Relaxed structures from a DFT study of the Σ3 (111)[1-10] symmetric tilt grain boundary in bcc Mo

They can include metastable forms and reference structures, such as a clean host or a free molecule. Learned potentials proposed many of the starting structures, and made any amorphous part.

One form of the boundary (Mo30), relaxed in r2SCAN:
{"group": "P2_1", "cell": {"a": 4.456, "b": 27.811, "c": 4.456, "beta": 120.0}, "sites": [["Mo", "2a", 0.0005, 0.1781, 0.5004], ["Mo", "2a", 0.0048, 0.7807, 0.5354], ["Mo", "2a", 0.0049, 0.0755, 0.5355], ["Mo", "2a", 0.005, 0.8786, 0.5359], ["Mo", "2a", 0.005, 0.9776, 0.5359], ["Mo", "2a", 0.3282, 0.51, 0.1306], ["Mo", "2a", 0.3285, 0.4118, 0.1313], ["Mo", "2a", 0.3288, 0.2217, 0.1324], ["Mo", "2a", 0.329, 0.3142, 0.1332], ["Mo", "2a", 0.329, 0.6094, 0.1343], ["Mo", "2a", 0.3379, 0.7468, 0.1991], ["Mo", "2a", 0.3381, 0.8463, 0.2025], ["Mo", "2a", 0.3382, 0.1346, 0.2013], ["Mo", "2a", 0.3383, 0.9444, 0.2021], ["Mo", "2a", 0.3383, 0.042, 0.2006]]}

One form of the boundary (Mo120), relaxed in r2SCAN:
120
Lattice="8.9117 0 0 4.4559 7.7178 0 0 0 27.8609" pbc="T T T"
Mo 4.46 2.57 0.216
Mo 8.908 2.57 0.216
Mo 6.684 6.431 0.195
Mo 11.14 6.436 0.216
Mo 2.228 1.282 1.111
Mo 6.684 1.286 1.095
Mo 4.459 5.147 1.111
Mo 8.908 5.147 1.111
Mo 2.228 3.859 2.041
Mo 6.684 3.861 2.032
Mo 4.458 7.717 2.032
Mo 8.91 7.717 2.032
Mo 4.446 2.578 2.958
Mo 8.921 2.578 2.958
Mo 6.684 6.431 2.953
Mo 11.14 6.421 2.958
Mo 6.684 1.286 3.648
Mo 2.228 1.282 3.718
Mo 4.46 5.147 3.718
Mo 8.908 5.147 3.718
Mo -0.001 0 4.897
Mo 4.456 0 4.897
Mo 2.228 3.859 4.903
Mo 6.684 3.858 4.897
Mo 6.684 6.431 5.736
Mo 6.684 1.286 6.103
Mo 2.228 1.365 6.178
Mo 4.388 5.106 6.178
Mo 8.98 5.106 6.178
Mo 4.465 2.567 6.857
Mo 8.902 2.567 6.857
Mo 11.14 6.442 6.857
Mo 2.228 3.859 7.801
Mo 6.684 3.866 7.751
Mo 4.462 7.714 7.751
Mo 8.905 7.714 7.751
Mo 2.228 1.254 8.713
Mo 6.684 1.286 8.701
Mo 4.484 5.161 8.713
Mo 8.884 5.161 8.713
Mo 4.462 2.569 9.588
Mo 8.906 2.569 9.588
Mo 6.684 6.431 9.585
Mo 11.14 6.439 9.588
Mo 4.464 0.005 10.491
Mo 8.903 0.005 10.491
Mo 6.684 3.849 10.491
Mo 2.228 3.859 10.488
Mo 2.228 1.292 11.414
Mo 6.684 1.286 11.407
Mo 4.451 5.142 11.414
Mo 8.917 5.142 11.414
Mo 4.449 2.576 12.325
Mo 8.918 2.576 12.325
Mo 6.684 6.431 12.301
Mo 11.14 6.424 12.325
Mo 0.001 0 13.231
Mo 4.455 0 13.231
Mo 2.228 3.859 13.242
Mo 6.684 3.86 13.231
Mo 2.228 1.282 14.146
Mo 6.684 1.286 14.126
Mo 4.46 5.148 14.146
Mo 8.908 5.148 14.146
Mo 4.459 2.571 15.042
Mo 8.908 2.571 15.042
Mo 6.684 6.431 15.025
Mo 11.14 6.435 15.042
Mo 4.458 0.001 15.962
Mo 8.91 0.001 15.962
Mo 2.228 3.859 15.971
Mo 6.684 3.857 15.962
Mo 2.228 1.297 16.888
Mo 6.684 1.286 16.884
Mo 4.446 5.14 16.888
Mo 8.921 5.14 16.888
Mo 4.46 2.57 17.648
Mo 8.908 2.57 17.648
Mo 6.684 6.431 17.579
Mo 11.14 6.436 17.648
Mo 0.001 0 18.827
Mo 4.455 0 18.827
Mo 2.228 3.859 18.833
Mo 6.684 3.859 18.827
Mo 6.684 1.286 19.666
Mo 6.684 6.431 20.034
Mo 4.388 2.612 20.109
Mo 8.98 2.612 20.109
Mo 11.14 6.353 20.109
Mo 2.228 1.275 20.788
Mo 4.465 5.151 20.788
Mo 8.902 5.151 20.788
Mo 4.462 0.004 21.681
Mo 8.905 0.004 21.681
Mo 2.228 3.859 21.731
Mo 6.684 3.851 21.681
Mo 4.484 2.556 22.643
Mo 8.884 2.556 22.643
Mo 6.684 6.431 22.632
Mo 11.14 6.464 22.643
Mo 2.228 1.279 23.518
Mo 6.684 1.286 23.515
Mo 4.462 5.149 23.518
Mo 8.906 5.149 23.518
Mo 2.228 3.859 24.418
Mo 6.684 3.869 24.422
Mo 4.464 7.713 24.422
Mo 8.903 7.713 24.422
Mo 4.451 2.575 25.344
Mo 8.917 2.575 25.344
Mo 6.684 6.431 25.337
Mo 11.14 6.426 25.344
Mo 6.684 1.286 26.232
Mo 2.228 1.294 26.256
Mo 4.449 5.142 26.256
Mo 8.918 5.142 26.256
Mo 4.457 0 27.161
Mo 8.911 0 27.161
Mo 2.228 3.859 27.172
Mo 6.684 3.858 27.161

One form of the boundary (Mo60), relaxed in r2SCAN:
60
Lattice="6.6838 -3.8589 0 2.2279 3.8589 0 0 0 27.8486" pbc="T T T"
Mo 3.341 -1.929 0.224
Mo 1.115 1.929 0.234
Mo 3.348 0.64 1.124
Mo 5.563 -3.212 1.152
Mo 5.565 -0.641 2.032
Mo 1.12 -0.647 2.052
Mo 3.33 -1.922 2.966
Mo 1.125 1.923 2.967
Mo 5.581 -3.222 3.863
Mo 3.342 0.643 3.881
Mo 5.584 -0.651 4.654
Mo 1.087 -0.627 4.743
Mo 1.117 1.928 5.746
Mo 3.38 -1.951 5.755
Mo 3.362 0.631 6.616
Mo 5.623 -0.674 7.126
Mo 1.168 -0.674 7.256
Mo 5.59 -3.228 7.766
Mo 3.345 -1.931 8.636
Mo 1.152 1.907 8.627
Mo 5.543 -0.627 9.639
Mo 1.128 -0.651 9.728
Mo 5.57 -3.216 10.501
Mo 3.353 0.637 10.519
Mo 3.353 -1.936 11.415
Mo 7.785 -1.922 11.415
Mo 5.576 -0.647 12.33
Mo 1.109 -0.641 12.35
Mo 3.335 0.647 13.23
Mo 5.576 -3.219 13.258
Mo 3.343 -1.93 14.148
Mo 7.797 -1.929 14.158
Mo 5.564 -0.64 15.048
Mo 1.12 -0.647 15.076
Mo 5.564 -3.212 15.976
Mo 3.346 0.641 15.956
Mo 3.354 -1.937 16.891
Mo 7.787 -1.923 16.891
Mo 1.103 -0.637 17.787
Mo 5.57 -0.643 17.805
Mo 3.328 0.651 18.578
Mo 5.597 -3.231 18.667
Mo 3.304 -1.907 19.679
Mo 7.795 -1.928 19.67
Mo 5.549 -0.631 20.54
Mo 3.288 0.674 21.05
Mo 5.516 -3.185 21.18
Mo 1.093 -0.631 21.69
Mo 3.339 -1.928 22.56
Mo 7.76 -1.907 22.551
Mo 3.369 0.627 23.563
Mo 5.556 -3.208 23.652
Mo 1.114 -0.643 24.425
Mo 5.559 -0.637 24.443
Mo 3.331 -1.923 25.339
Mo 1.126 1.922 25.34
Mo 5.574 -3.218 26.274
Mo 3.336 0.647 26.254
Mo 1.108 -0.64 27.182
Mo 5.576 -0.647 27.154

The boundary's supercell (Mo120), relaxed in r2SCAN:
120
Lattice="8.9117 0 0 4.4559 7.7178 0 0 0 27.8113" pbc="T T T"
Mo 3.286 2.099 0.617
Mo 7.742 2.099 0.618
Mo 5.513 5.958 0.618
Mo 9.969 5.958 0.617
Mo 1.058 0.812 1.551
Mo 5.514 0.812 1.551
Mo 3.286 4.671 1.551
Mo 7.742 4.671 1.551
Mo 5.513 3.384 2.448
Mo 9.969 3.385 2.448
Mo 7.742 7.243 2.448
Mo 12.197 7.243 2.448
Mo 3.285 2.098 3.382
Mo 7.741 2.099 3.382
Mo 5.513 5.957 3.382
Mo 9.969 5.957 3.382
Mo 1.057 0.813 4.271
Mo 5.513 0.813 4.271
Mo 3.285 4.672 4.271
Mo 7.74 4.672 4.271
Mo 5.516 3.373 5.173
Mo 9.972 3.373 5.174
Mo 7.744 7.232 5.174
Mo 12.2 7.232 5.173
Mo 3.285 2.098 6.096
Mo 7.741 2.098 6.097
Mo 5.514 5.957 6.097
Mo 9.969 5.957 6.096
Mo 1.063 0.796 7.053
Mo 5.519 0.796 7.051
Mo 3.291 4.655 7.052
Mo 7.746 4.655 7.053
Mo 5.513 3.379 7.742
Mo 9.971 3.38 7.742
Mo 7.743 7.239 7.742
Mo 12.198 7.238 7.742
Mo 3.34 1.927 8.953
Mo 7.797 1.926 8.954
Mo 5.568 5.785 8.953
Mo 10.024 5.786 8.953
Mo 10.08 3.049 10.16
Mo 5.625 3.05 10.16
Mo 7.851 6.908 10.161
Mo 12.308 6.909 10.16
Mo 1.165 0.491 10.855
Mo 5.621 0.49 10.854
Mo 3.394 4.349 10.854
Mo 7.85 4.35 10.855
Mo 3.399 1.76 11.808
Mo 7.854 1.76 11.809
Mo 5.626 5.619 11.809
Mo 10.082 5.619 11.808
Mo 5.622 3.056 12.731
Mo 10.078 3.056 12.731
Mo 7.85 6.915 12.732
Mo 12.305 6.915 12.731
Mo 1.171 0.472 13.634
Mo 5.626 0.472 13.634
Mo 3.398 4.331 13.634
Mo 7.854 4.331 13.634
Mo 3.398 1.76 14.523
Mo 7.854 1.76 14.523
Mo 5.626 5.619 14.523
Mo 10.082 5.619 14.523
Mo 5.626 3.047 15.456
Mo 10.082 3.047 15.456
Mo 7.854 6.906 15.457
Mo 12.31 6.906 15.457
Mo 1.17 0.474 16.354
Mo 5.626 0.474 16.354
Mo 3.398 4.333 16.354
Mo 7.854 4.333 16.354
Mo 3.399 1.761 17.288
Mo 7.854 1.761 17.288
Mo 5.627 5.619 17.288
Mo 10.083 5.62 17.288
Mo 5.627 3.046 18.177
Mo 10.083 3.046 18.177
Mo 7.855 6.905 18.177
Mo 12.311 6.905 18.177
Mo 1.168 0.486 19.079
Mo 5.624 0.486 19.079
Mo 3.396 4.345 19.079
Mo 7.852 4.345 19.079
Mo 3.399 1.761 20.002
Mo 7.854 1.761 20.002
Mo 5.627 5.62 20.003
Mo 10.083 5.62 20.002
Mo 5.621 3.063 20.959
Mo 10.077 3.063 20.957
Mo 7.849 6.922 20.957
Mo 12.305 6.922 20.959
Mo 1.17 0.48 21.647
Mo 5.625 0.479 21.648
Mo 3.397 4.338 21.648
Mo 7.854 4.339 21.648
Mo 3.344 1.932 22.859
Mo 7.799 1.932 22.859
Mo 5.571 5.792 22.859
Mo 10.027 5.791 22.858
Mo 1.059 0.809 24.066
Mo 5.516 0.809 24.066
Mo 3.288 4.669 24.066
Mo 7.742 4.668 24.066
Mo 5.518 3.368 24.761
Mo 9.974 3.369 24.759
Mo 7.746 7.227 24.76
Mo 12.202 7.227 24.761
Mo 3.285 2.099 25.714
Mo 7.742 2.099 25.714
Mo 5.514 5.958 25.715
Mo 9.969 5.958 25.714
Mo 1.062 0.803 26.637
Mo 5.518 0.803 26.637
Mo 3.29 4.662 26.637
Mo 7.746 4.662 26.637
Mo 5.513 3.387 27.539
Mo 9.969 3.387 27.54
Mo 7.741 7.246 27.54
Mo 12.197 7.246 27.54

The cleaved cell (Mo30), relaxed in r2SCAN:
30
Lattice="4.4559 0 0 2.2279 3.8589 0 0 0 40.8113" pbc="T T F"
Mo 3.408 1.807 7.351
Mo 5.636 3.093 8.07
Mo 1.18 0.521 8.769
Mo 3.408 1.806 9.797
Mo 5.635 3.093 10.685
Mo 1.18 0.519 11.634
Mo 3.407 1.806 12.537
Mo 5.637 3.091 13.465
Mo 1.18 0.519 14.358
Mo 3.409 1.802 15.27
Mo 5.637 3.089 16.163
Mo 1.177 0.524 17.071
Mo 3.408 1.802 17.996
Mo 5.629 3.098 18.964
Mo 1.177 0.522 19.634
Mo 3.335 1.945 20.87
Mo 1.04 0.786 22.056
Mo 5.498 3.351 22.778
Mo 3.265 2.075 23.718
Mo 1.04 0.783 24.649
Mo 5.491 3.363 25.54
Mo 3.263 2.076 26.44
Mo 1.036 0.788 27.348
Mo 5.492 3.36 28.264
Mo 3.263 2.073 29.181
Mo 1.035 0.787 30.113
Mo 5.492 3.359 31.01
Mo 3.263 2.072 32.021
Mo 1.036 0.786 32.737
Mo 5.491 3.359 33.46
